Relaxed structures from a DFT study of an O vacancy holding one H in amorphous In-Ga-Zn oxide (In:Ga:Zn = 5:1:6)

They can include metastable forms and reference structures, such as a clean host or a free molecule. Learned potentials proposed many of the starting structures, and made any amorphous part.

A periodic cell (Ga6HIn30O89Zn36, charge +1), relaxed in r2SCAN:
162
Lattice="12.7285 0 0 0 12.7285 0 0 0 12.7285" pbc="T T T"
O 4.329 3.009 0.03
O 8.315 2.999 0.066
O 5.251 7.112 0.208
O 0.104 5.436 0.345
O 8.302 5.908 0.343
Ga 12.464 7.292 0.284
O 11.726 2.347 0.421
Zn 11.298 4.28 0.428
In 4.72 5.035 0.402
In 7.115 10.379 0.46
Zn 4.018 1.167 0.879
Zn 9.23 7.447 1.015
O 2.737 5.631 1.132
O 12.078 10.038 1.057
O 3.384 8.982 1.167
O 2.121 1.107 1.318
O 9.072 10.415 1.33
O 9.7 0.799 1.457
O 5.908 1.434 1.505
In 10.764 11.662 1.453
Zn 1.283 11.99 1.474
In 8.286 4.363 1.811
Zn 5.176 8.354 1.783
O 0.502 7.702 1.93
O 10.33 4.088 2.101
O 6.03 4.565 2.05
In 7.778 0.79 2.169
O 12.363 0.135 2.299
In 1.009 5.56 2.339
O 6.372 9.755 2.273
Zn 1.914 8.963 2.448
In 11.263 2.084 2.504
O 10.036 7.937 2.697
Zn 11.813 8.943 2.805
O 0.306 3.346 2.901
Zn 8.876 9.579 3.039
O 1.499 10.804 3.02
O 7.871 2.699 3.106
In 1.847 1.973 3.243
O 5.131 7.173 3.331
In 5.702 2.785 3.358
O 3.644 2.931 3.549
Ga 6.261 5.773 3.503
O 8.095 5.789 3.471
O 10.66 10.862 3.628
O 7.831 12.11 3.6
O 12.124 6.086 3.717
O 4.631 12.16 3.822
Zn 12.629 11.881 4.002
In 10.077 6.254 4.099
O 1.847 5.514 4.242
In 6.316 10.748 4.189
O 2.309 8.366 4.299
O 10.443 1.406 4.352
In 3.005 11.087 4.418
Zn 9.202 2.933 4.542
Zn 9.519 12.425 4.462
O 1.623 0.337 4.559
Ga 4.032 7.845 4.656
O 5.499 4.629 4.776
Zn 0.743 7.23 4.825
O 12.382 8.94 4.845
O 8.125 9.529 4.794
In 12.654 4.355 4.879
O 4.638 9.571 4.931
O 6.106 1.696 5.078
O 10.589 4.307 5.14
In 3.286 4.365 5.08
O 1.459 2.982 5.431
Zn 4.883 0.342 5.533
In 10.498 9.862 5.587
O 9.994 7.6 5.802
O 12.222 11.55 5.889
O 4.058 6.623 6.036
Ga 1.639 1.276 6.164
O 8.302 3.45 6.172
Zn 8.117 8.216 6.219
O 5.973 11.533 6.268
O 9.535 11.725 6.334
O 0.195 5.982 6.431
Ga 7.008 2.258 6.543
In 0.733 9.988 6.465
O 2.664 11.014 6.54
O 3.446 1.08 6.749
In 5.683 5.304 6.772
Zn 4.69 10.208 6.901
Zn 10.085 3.644 6.957
O 7.357 6.603 7.063
In 11.186 0.23 7.166
O 3.22 4.325 7.211
In 11.401 7.116 7.331
Zn 3.075 7.588 7.439
O 0.43 1.038 7.504
O 5.838 3.303 7.521
O 11.408 9.275 7.521
In 7.702 11.527 7.47
Zn 1.421 5.067 7.608
O 7.529 0.895 7.683
O 1.432 8.565 7.685
O 7.753 9.427 7.739
Zn 4.011 2.584 7.81
O 10.381 2.015 7.956
O 10.319 5.319 8.001
O 4.599 8.654 7.975
Zn 3.18 12.26 8.078
Zn 8.415 5.623 8.414
Zn 6.265 7.708 8.354
O 0.436 3.863 8.807
O 5.566 5.785 8.842
O 2.178 6.447 8.865
O 10.953 11.866 8.938
O 4.591 11.329 9.042
In 8.626 1.781 9.19
Ga 11.216 10.081 9.196
In 0.839 1.936 9.409
O 8.132 3.824 9.377
O 2.566 0.755 9.451
Zn 6.155 3.794 9.536
In 3.69 5.235 9.475
O 11.928 6.978 9.484
O 4.217 3.229 9.642
In 11.608 4.868 9.615
Zn 7.969 9.534 9.71
In 1.2 8.183 9.757
Zn 4.664 9.476 9.816
O 7.608 11.512 9.784
O 6.378 8.477 10.148
O 8.557 6.483 10.232
O 9.85 9.288 10.179
O 0.038 9.913 10.193
O 6.675 1.477 10.543
Zn 10.259 7.397 10.53
In 5.656 12.332 10.537
Zn 11.35 12.615 10.672
O 9.688 1.077 10.803
O 3.138 8.931 10.832
O 0.309 0.652 11.017
Zn 3.455 2.242 11.076
Zn 2.184 12.48 11.066
O 10.627 4.376 11.311
In 8.553 4.615 11.341
Zn 8.704 12.156 11.269
O 1.638 2.987 11.397
O 3.329 5.633 11.433
O 6.326 4.619 11.509
In 6.921 7.099 11.631
O 4.027 0.451 11.752
O 1.011 7.944 11.895
O 5.433 10.714 11.959
O 10.433 11.492 11.987
Zn 0.339 9.995 12.112
In 6.325 2.493 12.307
Zn 1.821 4.663 12.277
Zn 9.996 9.594 12.283
In 3.068 7.484 12.416
O 10.782 7.686 12.436
Zn 3.607 10.331 12.412
Zn 9.938 1.876 12.511
O 8.09 8.636 12.482
O 1.86 11.221 12.479
Zn 0.736 1.774 12.647
H 7.607 12.228 12.613

A periodic cell (Ga6HIn30O89Zn36, charge +1), relaxed in HSE06:
162
Lattice="12.7285 0 0 0 12.7285 0 0 0 12.7285" pbc="T T T"
O 4.348 3.016 0.024
O 8.309 3.013 0.06
O 5.262 7.099 0.196
O 8.298 5.908 0.345
Ga 12.47 7.28 0.279
O 11.709 2.326 0.414
Zn 11.303 4.262 0.424
In 4.734 5.035 0.393
O 0.107 5.428 0.367
In 7.117 10.389 0.466
Zn 4.016 1.181 0.87
Zn 9.235 7.446 1.016
O 2.747 5.627 1.131
O 12.067 10.041 1.058
O 3.375 8.956 1.152
O 2.114 1.107 1.332
O 9.069 10.408 1.35
In 10.745 11.653 1.447
O 9.671 0.78 1.451
O 5.92 1.445 1.507
Zn 1.28 11.987 1.486
In 8.287 4.364 1.807
Zn 5.17 8.346 1.777
O 0.5 7.705 1.921
O 10.316 4.052 2.087
O 6.028 4.576 2.052
In 7.772 0.805 2.204
O 6.299 9.808 2.237
O 12.334 0.104 2.295
In 1.022 5.585 2.336
In 11.255 2.063 2.488
Zn 1.928 8.956 2.458
O 10.036 7.925 2.707
Zn 11.806 8.932 2.797
O 0.291 3.318 2.902
O 1.519 10.803 3.037
O 7.855 2.716 3.101
Zn 8.903 9.582 3.072
In 1.844 1.983 3.243
O 5.175 7.196 3.346
In 5.698 2.802 3.354
Ga 6.274 5.776 3.504
O 8.11 5.775 3.473
O 3.643 2.921 3.555
O 7.812 12.124 3.618
O 12.123 6.085 3.708
O 10.646 10.831 3.661
O 4.636 12.178 3.831
Zn 12.633 11.875 4.008
In 10.083 6.261 4.11
O 1.835 5.473 4.229
In 6.299 10.744 4.17
O 10.416 1.401 4.313
O 2.316 8.301 4.272
In 3.009 11.136 4.418
Zn 9.209 2.948 4.524
Zn 9.511 12.409 4.478
O 1.611 0.355 4.554
Ga 4.043 7.852 4.649
O 5.484 4.649 4.773
Zn 0.743 7.216 4.829
O 8.032 9.504 4.76
In 12.655 4.352 4.85
O 12.414 8.947 4.866
O 4.599 9.594 4.912
O 6.098 1.737 5.083
O 10.605 4.316 5.138
In 3.28 4.35 5.069
O 1.446 2.986 5.432
Zn 4.912 0.355 5.537
In 10.556 9.867 5.618
O 10 7.622 5.8
O 12.235 11.538 5.907
O 4.072 6.65 6.04
Ga 1.638 1.286 6.163
O 8.324 3.439 6.167
Zn 8.11 8.23 6.21
O 5.973 11.533 6.269
O 9.548 11.702 6.349
O 0.187 5.982 6.43
Ga 7.015 2.278 6.543
In 0.76 9.983 6.473
O 2.657 11.034 6.524
O 3.443 1.092 6.747
In 5.665 5.325 6.765
Zn 4.677 10.212 6.88
Zn 10.099 3.628 6.951
O 7.349 6.601 7.069
In 11.2 0.207 7.192
O 3.217 4.334 7.18
In 11.393 7.101 7.328
O 0.429 1.046 7.502
O 5.851 3.334 7.513
Zn 3.095 7.595 7.457
O 11.426 9.249 7.535
In 7.696 11.532 7.46
Zn 1.41 5.054 7.61
O 7.53 0.904 7.676
O 1.47 8.602 7.717
O 7.761 9.441 7.728
Zn 4.024 2.611 7.791
O 10.373 1.985 7.943
O 10.319 5.309 7.999
O 4.614 8.674 7.977
Zn 3.193 12.285 8.083
Zn 8.415 5.616 8.416
Zn 6.266 7.713 8.358
O 0.422 3.856 8.826
O 5.539 5.793 8.831
O 2.178 6.441 8.861
O 10.993 11.841 8.945
O 4.576 11.346 9.067
In 8.624 1.781 9.182
Ga 11.23 10.056 9.207
In 0.841 1.933 9.406
O 8.134 3.812 9.389
O 2.56 0.776 9.454
Zn 6.152 3.834 9.532
In 3.683 5.244 9.484
O 11.918 6.962 9.474
O 4.215 3.251 9.628
In 11.598 4.866 9.611
Zn 7.973 9.543 9.691
In 1.206 8.175 9.761
Zn 4.668 9.483 9.818
O 7.604 11.514 9.761
O 8.55 6.475 10.241
O 6.391 8.473 10.151
O 9.852 9.281 10.179
O 0.037 9.879 10.21
Zn 10.258 7.393 10.539
O 6.68 1.443 10.576
In 5.653 12.324 10.553
Zn 11.346 12.612 10.679
O 9.683 1.079 10.789
O 3.143 8.911 10.832
O 0.307 0.66 11.005
Zn 3.464 2.253 11.063
Zn 2.186 12.495 11.075
Zn 8.698 12.157 11.245
O 10.621 4.407 11.306
In 8.547 4.618 11.344
O 1.646 2.987 11.406
O 3.333 5.631 11.435
O 6.332 4.606 11.507
In 6.937 7.119 11.64
O 4.021 0.46 11.752
O 1.019 7.914 11.889
O 5.435 10.715 11.954
O 10.42 11.493 11.991
Zn 0.362 9.982 12.126
In 6.333 2.489 12.307
Zn 1.831 4.66 12.289
Zn 9.995 9.593 12.285
In 3.076 7.473 12.408
O 10.789 7.683 12.443
Zn 3.61 10.315 12.414
Zn 9.909 1.862 12.515
O 8.089 8.647 12.497
O 1.867 11.222 12.486
Zn 0.727 1.78 12.64
H 7.591 12.203 12.611

A periodic cell (Ga6HIn30O89Zn36, net moment 1 μB), relaxed in r2SCAN:
162
Lattice="12.7285 0 0 0 12.7285 0 0 0 12.7285" pbc="T T T"
O 8.382 3 0.08
O 4.446 2.902 0.155
O 5.384 7.117 0.243
Ga 12.657 7.116 0.166
In 4.844 4.978 0.356
O 8.366 5.955 0.401
O 11.705 2.388 0.46
Zn 11.239 4.3 0.472
O 0.145 5.261 0.499
Zn 3.809 1.189 0.798
Zn 9.503 7.502 0.935
O 2.873 5.632 1.097
O 3.415 8.982 1.118
O 1.956 1.157 1.276
O 6.083 0.946 1.412
O 12.209 10.125 1.385
O 9.806 0.878 1.499
In 5.159 11.62 1.504
Zn 1.177 11.966 1.465
In 10.819 11.688 1.648
Zn 5.312 8.451 1.712
O 8.778 11.079 1.709
In 8.31 4.336 1.826
O 0.668 7.673 1.778
O 6.081 4.538 2.061
O 10.341 4.148 2.2
In 7.97 0.456 2.287
In 1.155 5.549 2.33
Zn 1.958 9.005 2.402
O 6.14 10.04 2.358
O 12.402 0.193 2.456
In 11.295 2.122 2.554
O 10.087 8.026 2.715
Zn 11.945 8.788 2.809
O 0.337 3.363 2.948
Zn 8.938 9.66 2.982
O 1.606 10.838 3.026
O 7.86 2.582 3.055
In 1.854 1.958 3.228
O 5.271 7.269 3.317
In 5.764 2.757 3.361
O 3.693 2.898 3.497
O 8.136 5.746 3.51
Ga 6.304 5.794 3.487
O 12.206 6.174 3.676
O 4.66 12.104 3.727
O 10.593 10.955 3.777
In 10.131 6.262 4.041
Zn 0.009 11.899 4.078
O 7.695 12.361 4.126
O 1.933 5.534 4.242
O 2.397 8.394 4.259
O 10.461 1.454 4.418
In 6.423 10.675 4.385
Zn 9.194 2.95 4.496
In 3.056 10.999 4.466
O 1.722 0.35 4.579
Ga 4.114 7.854 4.641
Zn 9.548 12.478 4.646
O 8.149 9.455 4.739
O 5.535 4.654 4.762
Zn 0.836 7.25 4.824
O 12.457 8.946 4.832
In 12.706 4.408 4.85
In 3.35 4.33 5.065
O 10.639 4.356 5.097
O 4.684 9.567 5.057
O 5.956 1.825 5.183
O 1.524 3.028 5.424
Zn 4.881 0.336 5.493
In 10.542 9.841 5.587
O 10.037 7.612 5.781
O 12.283 11.545 5.92
O 4.099 6.624 6.016
Ga 1.698 1.325 6.152
O 8.36 3.452 6.155
Zn 8.15 8.189 6.21
O 5.88 11.583 6.35
O 0.239 6.013 6.407
Ga 7.037 2.3 6.549
In 0.744 9.957 6.512
O 9.585 11.677 6.48
O 2.657 10.993 6.55
O 3.478 1.069 6.763
In 5.736 5.331 6.768
Zn 10.168 3.712 6.89
Zn 4.657 10.216 7.044
O 7.406 6.602 7.092
In 11.264 0.208 7.192
O 3.266 4.305 7.205
In 11.411 7.109 7.324
O 0.445 1.107 7.436
Zn 3.079 7.548 7.423
O 11.478 9.283 7.502
In 7.668 11.578 7.453
O 5.909 3.353 7.565
Zn 1.435 5.034 7.584
O 7.606 9.415 7.642
O 7.649 0.975 7.677
Zn 4.094 2.568 7.791
O 1.49 8.586 7.762
O 10.56 2.086 7.906
O 10.319 5.33 8.005
O 4.597 8.584 8.02
Zn 3.028 12.257 8.069
Zn 6.309 7.729 8.402
Zn 8.453 5.699 8.492
O 0.364 3.928 8.78
O 5.613 5.799 8.849
O 2.208 6.395 8.823
O 11.148 11.878 8.989
In 8.843 1.942 9.054
O 4.353 11.217 9.071
Ga 11.217 10.065 9.193
O 2.409 0.731 9.405
In 0.756 2.001 9.357
O 8.172 3.868 9.415
In 3.724 5.202 9.42
O 11.878 7.03 9.448
O 4.281 3.187 9.629
Zn 6.191 3.871 9.574
Zn 7.902 9.619 9.615
O 7.322 11.499 9.571
In 11.587 4.962 9.675
In 1.163 8.085 9.798
Zn 4.552 9.365 9.832
O 9.739 9.36 9.995
O 6.35 8.567 10.22
O 8.567 6.564 10.312
O 12.637 9.697 10.346
Zn 10.251 7.636 10.65
In 5.333 12.235 10.587
O 6.646 1.169 10.743
O 9.592 1.049 10.773
Zn 11.219 12.591 10.78
O 3.027 8.874 10.874
O 0.14 0.821 10.986
Zn 1.933 12.539 11.044
Zn 8.133 12.531 11
Zn 3.439 2.365 11.101
O 1.648 3.111 11.34
O 10.611 4.338 11.33
In 8.534 4.682 11.403
O 3.591 5.548 11.411
O 6.37 4.389 11.55
O 1.234 7.027 11.628
O 3.758 0.527 11.679
In 7.099 7.394 11.783
Zn 1.809 4.871 12.114
Zn 12.385 10.219 12.182
O 5.038 10.896 12.226
O 10.704 11.37 12.194
Zn 3.184 10.292 12.303
H 7.705 11.706 12.291
In 6.421 2.345 12.403
In 3.214 7.398 12.431
O 11.01 7.566 12.413
O 1.506 11.249 12.399
Zn 9.966 1.848 12.508
Zn 8.881 10.507 12.518
Zn 0.698 1.931 12.585
O 8.339 8.73 12.705

A periodic cell (Ga6HIn30O89Zn36, net moment 1 μB), relaxed in HSE06:
162
Lattice="12.7285 0 0 0 12.7285 0 0 0 12.7285" pbc="T T T"
O 8.381 2.981 0.081
O 4.482 2.849 0.202
O 5.382 7.086 0.224
Ga 12.657 7.093 0.162
In 4.848 4.94 0.357
O 8.366 5.919 0.415
O 11.704 2.37 0.476
Zn 11.23 4.275 0.48
O 0.132 5.25 0.53
Zn 3.82 1.091 0.732
Zn 9.497 7.476 0.939
O 2.869 5.596 1.083
O 3.381 8.953 1.072
O 6.203 0.762 1.216
O 1.96 1.168 1.232
O 12.248 10.127 1.411
In 5.193 11.568 1.357
O 9.81 0.85 1.528
Zn 1.178 11.97 1.466
Zn 5.273 8.429 1.691
O 8.79 11.055 1.708
In 10.819 11.656 1.682
In 8.3 4.307 1.825
O 0.667 7.674 1.768
O 6.068 4.561 2.09
O 10.318 4.058 2.204
In 7.964 0.45 2.28
In 1.156 5.578 2.326
Zn 1.906 9.074 2.339
O 6.074 10.036 2.334
O 12.386 0.167 2.445
In 11.322 2.09 2.56
O 10.078 8.014 2.72
Zn 11.918 8.782 2.812
O 7.784 2.577 3.044
O 0.371 3.381 3.026
Zn 8.931 9.659 3.024
In 1.93 2.03 3.105
O 1.647 10.917 3.065
O 5.272 7.263 3.297
In 5.756 2.9 3.521
O 8.16 5.741 3.497
Ga 6.342 5.832 3.485
O 3.668 3.002 3.626
O 12.181 6.198 3.667
O 10.529 10.885 3.791
O 4.624 12.044 3.792
In 10.114 6.307 4.076
Zn 0.143 12.028 4.127
O 7.708 12.364 4.109
O 1.951 5.666 4.204
O 2.488 8.511 4.212
O 10.452 1.454 4.394
Zn 9.199 2.953 4.449
In 6.405 10.715 4.36
In 3.151 10.75 4.447
O 1.561 0.672 4.579
Ga 4.158 7.841 4.64
Zn 9.559 12.461 4.643
O 8.039 9.418 4.706
O 5.561 4.724 4.791
Zn 0.852 7.291 4.816
O 12.514 8.959 4.845
In 12.656 4.483 4.854
O 10.608 4.402 5.099
In 3.322 4.493 5.116
O 4.795 9.496 5.135
O 5.928 1.81 5.232
Zn 4.795 0.333 5.481
In 10.61 9.86 5.611
O 1.45 3.371 5.794
O 10.036 7.662 5.797
O 12.284 11.547 5.911
O 4.068 6.621 6
O 8.357 3.406 6.109
Ga 1.642 1.549 6.17
Zn 8.118 8.21 6.207
O 0.241 6.066 6.411
O 5.893 11.617 6.351
In 0.764 9.981 6.534
O 2.642 11.007 6.471
O 9.601 11.667 6.487
Ga 7.058 2.26 6.566
O 3.412 1.146 6.742
In 5.716 5.304 6.825
Zn 10.133 3.703 6.878
O 7.388 6.592 7.106
Zn 4.751 10.217 7.095
In 11.265 0.199 7.21
O 3.441 4.375 7.227
In 11.408 7.109 7.327
O 0.404 1.148 7.427
Zn 3.073 7.549 7.447
In 7.677 11.578 7.433
Zn 1.426 4.921 7.523
O 11.511 9.278 7.509
O 5.978 3.334 7.603
O 7.589 9.43 7.636
O 7.694 0.96 7.692
Zn 4.148 2.582 7.78
O 1.523 8.643 7.802
O 10.536 2.073 7.9
O 10.314 5.326 7.998
O 4.602 8.563 8.037
Zn 3 12.268 7.988
Zn 6.303 7.707 8.424
Zn 8.449 5.693 8.511
O 0.37 3.918 8.834
O 2.177 6.349 8.781
O 5.614 5.785 8.89
O 4.337 11.216 9.01
O 11.188 11.853 8.991
In 8.851 1.94 9.076
Ga 11.238 10.042 9.205
O 2.351 0.68 9.356
In 0.743 1.981 9.352
O 8.187 3.854 9.444
In 3.71 5.204 9.415
O 11.86 7.015 9.442
O 7.308 11.496 9.537
O 4.27 3.193 9.629
Zn 6.19 3.861 9.607
Zn 7.899 9.621 9.599
In 11.574 4.957 9.662
In 1.154 8.042 9.79
Zn 4.554 9.367 9.843
O 9.741 9.349 9.971
O 6.361 8.556 10.224
O 8.555 6.544 10.336
O 12.636 9.647 10.367
In 5.324 12.24 10.509
O 6.637 1.158 10.708
Zn 10.237 7.638 10.67
O 9.585 1.031 10.785
Zn 11.208 12.574 10.783
O 3.018 8.813 10.852
O 0.125 0.82 10.974
Zn 1.924 12.531 11.013
Zn 8.116 12.514 10.974
Zn 3.455 2.392 11.122
O 1.659 3.103 11.35
O 10.615 4.362 11.329
In 8.536 4.665 11.42
O 3.6 5.514 11.409
O 3.758 0.525 11.598
O 6.374 4.346 11.581
O 1.229 6.982 11.623
In 7.096 7.386 11.78
Zn 1.8 4.86 12.12
O 5.012 10.848 12.084
Zn 12.397 10.229 12.193
O 10.723 11.359 12.218
H 7.693 11.631 12.238
Zn 3.158 10.251 12.254
In 6.44 2.294 12.393
In 3.218 7.357 12.41
O 11.014 7.553 12.426
O 1.511 11.255 12.393
Zn 9.953 1.811 12.543
Zn 8.898 10.481 12.538
Zn 0.678 1.93 12.552
O 8.35 8.695 12.688

A periodic cell (Ga6HIn30O89Zn36, charge -1), relaxed in r2SCAN:
162
Lattice="12.7285 0 0 0 12.7285 0 0 0 12.7285" pbc="T T T"
O 8.387 2.956 0.139
O 4.343 2.823 0.156
Ga 12.626 7.18 0.211
O 5.377 7.114 0.294
In 4.788 4.936 0.423
O 8.442 5.853 0.439
Zn 3.654 0.94 0.487
O 11.602 2.342 0.585
Zn 11.225 4.265 0.556
O 0.054 5.341 0.591
Zn 9.502 7.416 0.946
O 3.408 9.071 1.032
O 1.81 1.221 1.068
O 2.845 5.656 1.108
O 12.329 10.117 1.367
Zn 1.167 12.022 1.428
O 8.936 10.716 1.46
O 6.186 1.156 1.629
O 9.735 0.721 1.663
Zn 5.32 8.549 1.675
In 10.868 11.603 1.664
O 0.691 7.706 1.814
In 4.685 11.837 1.843
In 7.846 12.549 1.787
In 8.345 4.294 1.914
O 6.069 4.497 2.085
O 10.396 4.135 2.325
Zn 1.937 9.115 2.304
O 5.942 10.248 2.315
In 1.151 5.592 2.364
O 12.372 0.157 2.482
In 11.282 2.058 2.682
O 10.17 7.932 2.692
Zn 11.967 8.797 2.83
In 2.021 2.051 2.949
O 0.398 3.354 3.042
Zn 8.965 9.521 2.97
O 1.724 10.953 3.008
In 5.9 2.568 3.34
O 7.966 2.778 3.282
O 5.322 7.292 3.281
Ga 6.322 5.77 3.488
O 8.153 5.841 3.493
O 3.79 2.915 3.556
O 12.248 6.158 3.728
O 10.449 10.812 3.695
O 7.675 12.258 3.799
In 10.159 6.21 4.05
O 4.59 12.049 3.988
Zn 0.249 12.052 4.125
O 2.067 5.691 4.211
O 2.538 8.525 4.194
O 1.694 0.661 4.439
In 6.45 10.665 4.393
Zn 9.444 12.454 4.442
In 3.118 10.684 4.536
O 10.521 1.351 4.633
Zn 9.26 2.938 4.648
Ga 4.212 7.832 4.649
O 8.091 9.334 4.69
O 5.594 4.705 4.834
Zn 0.923 7.281 4.848
O 12.506 8.91 4.828
In 0.012 4.439 4.896
In 3.439 4.419 5.035
O 10.691 4.329 5.201
O 4.833 9.49 5.226
O 6.038 1.771 5.259
In 10.537 9.819 5.54
Zn 4.878 0.334 5.635
O 1.608 3.373 5.744
O 10.051 7.59 5.789
O 12.201 11.488 5.788
Ga 1.725 1.535 6.03
O 4.14 6.702 6.076
Zn 8.142 8.152 6.237
O 6.066 11.608 6.337
O 9.522 11.666 6.327
O 8.515 3.353 6.39
O 0.305 6.05 6.423
O 2.452 11.044 6.433
Ga 7.107 2.259 6.628
In 0.658 9.971 6.551
O 3.429 1.154 6.758
In 11.133 0.245 6.908
In 5.717 5.282 6.859
O 0.228 1.261 6.994
Zn 10.328 3.687 7.03
O 3.523 4.412 7.207
O 7.415 6.577 7.163
Zn 4.992 10.197 7.18
In 11.448 7.089 7.328
Zn 1.54 4.933 7.503
Zn 3.118 7.627 7.482
O 11.411 9.282 7.511
In 7.777 11.571 7.539
O 5.987 3.28 7.666
O 1.462 8.579 7.746
O 7.666 9.427 7.682
O 7.782 0.942 7.754
Zn 4.125 2.602 7.795
Zn 2.903 12.218 7.918
O 10.737 2.069 8.139
O 10.388 5.326 8.091
O 4.63 8.618 8.19
Zn 8.486 5.628 8.525
Zn 6.286 7.63 8.489
O 0.393 3.893 8.714
O 4.429 11.386 8.737
O 2.2 6.369 8.796
O 11.065 11.92 8.843
O 5.667 5.734 8.949
In 0.272 1.847 9.011
O 1.826 0.447 9.097
In 8.911 1.935 9.144
Ga 11.196 10.114 9.183
In 3.734 5.229 9.449
O 8.189 3.829 9.493
O 11.9 7.057 9.476
O 4.22 3.191 9.646
Zn 6.181 3.769 9.686
In 11.735 4.973 9.738
Zn 7.88 9.581 9.675
O 7.391 11.493 9.666
In 1.181 8.089 9.795
Zn 4.659 9.486 10.003
O 9.756 9.426 10.148
O 8.631 6.49 10.344
O 6.425 8.45 10.254
O 12.655 9.752 10.278
In 5.2 12.408 10.358
Zn 10.267 7.581 10.631
Zn 11.108 12.583 10.681
O 6.535 1.275 10.756
O 2.967 8.844 10.817
O 9.498 0.999 10.895
O 12.654 0.97 10.901
Zn 1.686 12.575 10.873
Zn 3.257 2.561 11.146
Zn 7.947 12.574 11.135
O 3.52 0.622 11.306
O 1.515 3.301 11.404
O 10.701 4.377 11.374
O 3.615 5.576 11.441
In 8.601 4.593 11.451
O 4.926 10.745 11.545
O 6.376 4.389 11.638
O 1.201 7.024 11.662
In 7.081 7.215 11.791
Zn 12.492 10.245 12.14
Zn 1.75 5.005 12.156
Zn 3.178 10.394 12.205
O 10.795 11.36 12.15
Zn 9.354 10.061 12.278
O 1.484 11.333 12.334
In 3.243 7.444 12.402
O 11.018 7.754 12.419
Zn 0.53 2.047 12.458
In 6.375 2.344 12.536
H 7.551 12.146 12.623
Zn 9.892 1.709 12.677
O 8.293 8.586 12.683

A periodic cell (Ga6HIn30O89Zn36, charge -1), relaxed in HSE06:
162
Lattice="12.7285 0 0 0 12.7285 0 0 0 12.7285" pbc="T T T"
O 8.376 2.961 0.133
O 4.358 2.823 0.164
Ga 12.638 7.159 0.212
O 5.384 7.106 0.282
In 4.8 4.934 0.415
O 8.429 5.844 0.436
Zn 3.654 0.937 0.49
Zn 11.235 4.254 0.537
O 11.605 2.33 0.558
O 0.067 5.328 0.6
Zn 9.509 7.399 0.953
O 3.405 9.041 1.027
O 1.816 1.223 1.086
O 2.854 5.651 1.108
O 12.31 10.107 1.378
Zn 1.181 12.02 1.444
O 8.941 10.724 1.476
O 9.739 0.709 1.632
O 6.199 1.155 1.632
Zn 5.307 8.538 1.686
In 10.866 11.595 1.669
O 0.696 7.7 1.813
In 7.86 12.558 1.791
In 8.347 4.297 1.908
In 4.691 11.84 1.868
O 6.06 4.508 2.083
O 10.385 4.092 2.292
Zn 1.952 9.103 2.317
O 5.924 10.246 2.331
In 1.159 5.597 2.361
O 12.364 0.139 2.47
In 11.284 2.048 2.642
O 10.159 7.926 2.707
Zn 11.959 8.782 2.828
In 2.012 2.064 2.949
O 0.403 3.367 3.026
Zn 8.968 9.527 2.989
O 1.74 10.944 3.022
In 5.892 2.571 3.326
O 7.937 2.809 3.274
O 5.338 7.298 3.298
Ga 6.327 5.766 3.488
O 8.161 5.835 3.494
O 3.784 2.91 3.554
O 12.237 6.161 3.717
O 10.452 10.807 3.715
O 7.693 12.248 3.792
O 4.578 12.041 3.998
In 10.151 6.236 4.077
Zn 0.249 12.054 4.129
O 2.06 5.68 4.205
O 2.561 8.522 4.201
O 1.659 0.694 4.431
In 6.454 10.675 4.393
O 10.518 1.385 4.549
Zn 9.463 12.468 4.453
Zn 9.263 2.949 4.616
In 3.127 10.669 4.551
Ga 4.236 7.844 4.665
O 8.071 9.338 4.691
O 5.563 4.737 4.835
Zn 0.919 7.272 4.843
O 12.513 8.907 4.84
In 12.727 4.445 4.868
In 3.422 4.405 5.02
O 6.034 1.79 5.247
O 10.69 4.36 5.189
O 4.843 9.504 5.242
Zn 4.885 0.345 5.627
In 10.556 9.833 5.553
O 1.573 3.38 5.737
O 10.044 7.612 5.803
O 12.2 11.477 5.802
Ga 1.708 1.545 6.025
O 4.147 6.737 6.099
Zn 8.124 8.171 6.25
O 6.093 11.629 6.321
O 9.539 11.692 6.349
O 8.527 3.332 6.369
O 0.284 6.057 6.418
O 2.401 11.07 6.404
Ga 7.099 2.278 6.618
In 0.658 9.954 6.553
O 3.417 1.17 6.738
In 5.683 5.307 6.852
In 11.17 0.198 6.981
O 0.236 1.247 7.02
Zn 10.328 3.677 7.006
O 3.504 4.42 7.171
O 7.394 6.583 7.18
Zn 5.078 10.199 7.204
In 11.437 7.083 7.327
Zn 1.519 4.938 7.494
Zn 3.132 7.655 7.509
O 11.417 9.271 7.515
In 7.782 11.608 7.537
O 5.984 3.314 7.641
O 7.637 9.467 7.666
O 7.753 0.971 7.767
Zn 4.127 2.625 7.766
O 1.479 8.611 7.78
Zn 2.911 12.219 7.894
O 10.733 2.051 8.12
O 10.378 5.319 8.076
O 4.648 8.636 8.212
Zn 8.48 5.62 8.527
Zn 6.272 7.608 8.523
O 0.385 3.891 8.731
O 4.454 11.425 8.71
O 2.199 6.366 8.789
O 5.625 5.73 8.941
O 11.093 11.882 8.869
In 0.324 1.853 9.022
O 1.845 0.441 9.095
In 8.923 1.949 9.12
Ga 11.208 10.079 9.202
O 8.183 3.82 9.495
In 3.709 5.224 9.455
O 11.891 7.034 9.464
O 4.206 3.203 9.623
Zn 7.886 9.592 9.648
O 7.414 11.5 9.647
Zn 6.169 3.788 9.672
In 11.704 4.962 9.718
In 1.181 8.071 9.804
Zn 4.668 9.471 10.024
O 9.756 9.403 10.143
O 6.45 8.448 10.268
O 12.653 9.71 10.301
O 8.617 6.477 10.355
In 5.172 12.407 10.358
Zn 10.263 7.568 10.646
Zn 11.103 12.594 10.686
O 6.496 1.248 10.787
O 2.973 8.812 10.826
O 9.491 1.013 10.868
O 12.664 0.968 10.882
Zn 1.694 12.575 10.876
Zn 3.289 2.565 11.15
Zn 7.935 12.591 11.117
O 3.514 0.625 11.313
O 1.538 3.289 11.407
O 10.683 4.39 11.357
O 3.621 5.565 11.443
In 8.583 4.589 11.452
O 4.909 10.749 11.528
O 6.371 4.366 11.634
O 1.206 7.011 11.664
In 7.097 7.234 11.808
Zn 1.76 4.989 12.168
Zn 12.497 10.26 12.151
Zn 3.174 10.365 12.211
O 10.798 11.359 12.152
Zn 9.351 10.07 12.299
O 1.489 11.329 12.342
In 3.247 7.422 12.403
O 11.024 7.705 12.431
Zn 0.542 2.038 12.451
In 6.377 2.337 12.541
H 7.579 12.135 12.628
Zn 9.88 1.715 12.663
O 8.31 8.582 12.7
